Relaxed structures: Sr2CaPt7Al2

The amount of Cd in Sr2CaPt7Al2 was varied, by putting it in place of one Al atom in cells of 48 and 24 atoms. In each cell the atoms and the lattice relaxed.

Sr2CaPt7Al2 (R-3m), relaxed in PBEsol (our DFT code):
{"group": "R-3m", "cell": {"a": 5.545, "c": 25.073}, "sites": [["Al", "6c", 0, 0, 0.3332], ["Ca", "3a", 0, 0, 0], ["Pt", "3b", 0, 0, 0.5], ["Pt", "18h", 0.0008, 0.5004, 0.0764], ["Sr", "6c", 0, 0, 0.1402]]}

Sr2CaPt7Al2 (R-3m), relaxed in BEEF-vdW (VASP):
{"group": "R-3m", "cell": {"a": 5.668, "c": 25.552}, "sites": [["Al", "6c", 0, 0, 0.3328], ["Ca", "3a", 0, 0, 0], ["Pt", "3b", 0, 0, 0.5], ["Pt", "18h", 0.0012, 0.5006, 0.0752], ["Sr", "6c", 0, 0, 0.1399]]}

Cd substituting for Al in Sr2CaPt7Al2 (R-3m), 12.5% Cd, relaxed in r2SCAN (our DFT code):
{"group": "R3m", "cell": {"a": 11.19, "c": 25.323}, "sites": [["Al", "3a", 0, 0, 0.6666], ["Al", "9b", 0.1673, 0.3345, 0.6659], ["Al", "9b", 0.1693, 0.3386, 0.0003], ["Ca", "3a", 0, 0, 0.999], ["Ca", "9b", 0.1682, 0.3363, 0.3337], ["Cd", "3a", 0, 0, 0.3345], ["Pt", "3a", 0, 0, 0.5022], ["Pt", "9b", 0.0024, 0.5012, 0.4989], ["Pt", "9b", 0.0832, 0.1664, 0.5916], ["Pt", "9b", 0.0837, 0.1674, 0.7413], ["Pt", "9b", 0.1694, 0.0847, 0.2527], ["Pt", "9b", 0.1711, 0.0855, 0.416], ["Pt", "18c", 0.0012, 0.25, 0.9247], ["Pt", "18c", 0.0837, 0.4163, 0.7412], ["Sr", "3a", 0, 0, 0.138], ["Sr", "3a", 0, 0, 0.8596], ["Sr", "9b", 0.0002, 0.5001, 0.8603], ["Sr", "9b", 0.1677, 0.3354, 0.4742]]}

Cd substituting for Al in Sr2CaPt7Al2 (R-3m), 12.5% Cd, relaxed in PBEsol (our DFT code):
{"group": "R3m", "cell": {"a": 11.099, "c": 25.217}, "sites": [["Al", "3a", 0, 0, 0.6664], ["Al", "9b", 0.1673, 0.3345, 0.6662], ["Al", "9b", 0.1694, 0.3388, 0], ["Ca", "3a", 0, 0, 0.999], ["Ca", "9b", 0.1679, 0.3358, 0.3337], ["Cd", "3a", 0, 0, 0.3345], ["Pt", "3a", 0, 0, 0.5022], ["Pt", "9b", 0.0023, 0.5012, 0.4989], ["Pt", "9b", 0.0834, 0.1668, 0.5908], ["Pt", "9b", 0.0835, 0.167, 0.7423], ["Pt", "9b", 0.1687, 0.0844, 0.252], ["Pt", "9b", 0.1708, 0.0854, 0.4164], ["Pt", "18c", 0.0008, 0.2499, 0.9239], ["Pt", "18c", 0.0835, 0.4165, 0.7421], ["Sr", "3a", 0, 0, 0.1381], ["Sr", "3a", 0, 0, 0.8595], ["Sr", "9b", 0.0001, 0.5001, 0.8602], ["Sr", "9b", 0.1676, 0.3353, 0.4742]]}

Cd substituting for Al in Sr2CaPt7Al2 (R-3m), 12.5% Cd, relaxed in BEEF-vdW (VASP):
{"group": "R3m", "cell": {"a": 11.358, "c": 25.668}, "sites": [["Al", "3a", 0, 0, 0.6665], ["Al", "9b", 0.1673, 0.3346, 0.6658], ["Al", "9b", 0.17, 0.3399, 0.0003], ["Ca", "3a", 0, 0, 0.9991], ["Ca", "9b", 0.1688, 0.3376, 0.3337], ["Cd", "3a", 0, 0, 0.3346], ["Pt", "3a", 0, 0, 0.5025], ["Pt", "9b", 0.0031, 0.5016, 0.4987], ["Pt", "9b", 0.0834, 0.1667, 0.5919], ["Pt", "9b", 0.0836, 0.1672, 0.7409], ["Pt", "9b", 0.1697, 0.0848, 0.2524], ["Pt", "9b", 0.172, 0.086, 0.4165], ["Pt", "18c", 0.0011, 0.2499, 0.9251], ["Pt", "18c", 0.0836, 0.4165, 0.7407], ["Sr", "3a", 0, 0, 0.1378], ["Sr", "3a", 0, 0, 0.8599], ["Sr", "9b", 0.0002, 0.5001, 0.8606], ["Sr", "9b", 0.1678, 0.3355, 0.474]]}

Cd substituting for Al in Sr2CaPt7Al2 (R-3m), 25% Cd, relaxed in r2SCAN (our DFT code):
24
Lattice="2.7992 4.8483 0 -2.7992 4.8483 0 2.7992 -1.6161 16.9905" pbc="T T T"
Ca 0 0 0.001
Al 0 6.464 0.004
Pt 1.395 2.427 1.896
Pt 0 4.843 1.896
Pt 1.404 7.275 1.896
Sr 2.799 4.848 3.524
Pt 0 3.232 4.181
Sr 0 6.464 4.882
Pt 0 1.644 6.436
Pt -1.376 4.026 6.436
Pt 1.376 4.026 6.436
Al 0 3.232 8.498
Cd 2.799 4.848 8.5
Ca 0 6.464 8.491
Pt 1.373 4.025 10.568
Pt 4.226 4.025 10.568
Pt 2.799 6.496 10.568
Sr 2.799 1.616 12.112
Pt 2.799 4.848 12.792
Sr 0 3.232 13.469
Pt 1.393 0.804 15.087
Pt 2.799 3.24 15.087
Pt 1.406 5.653 15.087
Al 2.799 1.616 16.978

Cd substituting for Al in Sr2CaPt7Al2 (R-3m), 25% Cd, relaxed in PBEsol (our DFT code):
24
Lattice="2.776 4.8082 0 -2.776 4.8082 0 2.776 -1.6027 16.9179" pbc="T T T"
Ca 0 0 0.003
Pt 1.386 2.405 1.911
Pt 0 4.806 1.911
Pt 1.39 7.213 1.911
Sr 2.776 4.808 3.513
Pt 0 3.205 4.166
Sr 0 6.411 4.859
Pt 0 1.624 6.393
Pt -1.37 3.996 6.393
Pt 1.37 3.996 6.393
Al 0 3.205 8.453
Cd 2.776 4.808 8.467
Ca 0 6.411 8.452
Pt 1.361 3.991 10.537
Pt 4.191 3.991 10.537
Pt 2.776 6.442 10.537
Sr 2.776 1.603 12.062
Pt 2.776 4.808 12.737
Sr 0 3.205 13.411
Pt 1.385 0.8 15
Pt 2.776 3.209 15
Pt 1.391 5.608 15
Al 2.776 1.603 16.914
Al 2.776 4.808 16.915

Cd substituting for Al in Sr2CaPt7Al2 (R-3m), 25% Cd, relaxed in BEEF-vdW (VASP):
24
Lattice="2.8422 4.9228 0 -2.8422 4.9228 0 2.8422 -1.6409 17.2329" pbc="T T T"
Ca 0 0 0.003
Al 0 6.564 0.001
Pt 1.419 2.463 1.91
Pt 0 4.92 1.91
Pt 1.424 7.386 1.91
Sr 2.842 4.923 3.571
Pt 0 3.282 4.229
Sr 0 6.564 4.953
Pt 0 1.673 6.522
Pt -1.393 4.086 6.522
Pt 1.393 4.086 6.522
Al 0 3.282 8.622
Cd 2.842 4.923 8.622
Ca 0 6.564 8.609
Pt 1.388 4.083 10.726
Pt 4.296 4.083 10.726
Pt 2.842 6.602 10.726
Sr 2.842 1.641 12.282
Pt 2.842 4.923 12.982
Sr 0 3.282 13.669
Pt 1.417 0.818 15.313
Pt 2.842 3.287 15.313
Pt 1.426 5.741 15.313
Al 2.842 1.641 17.221
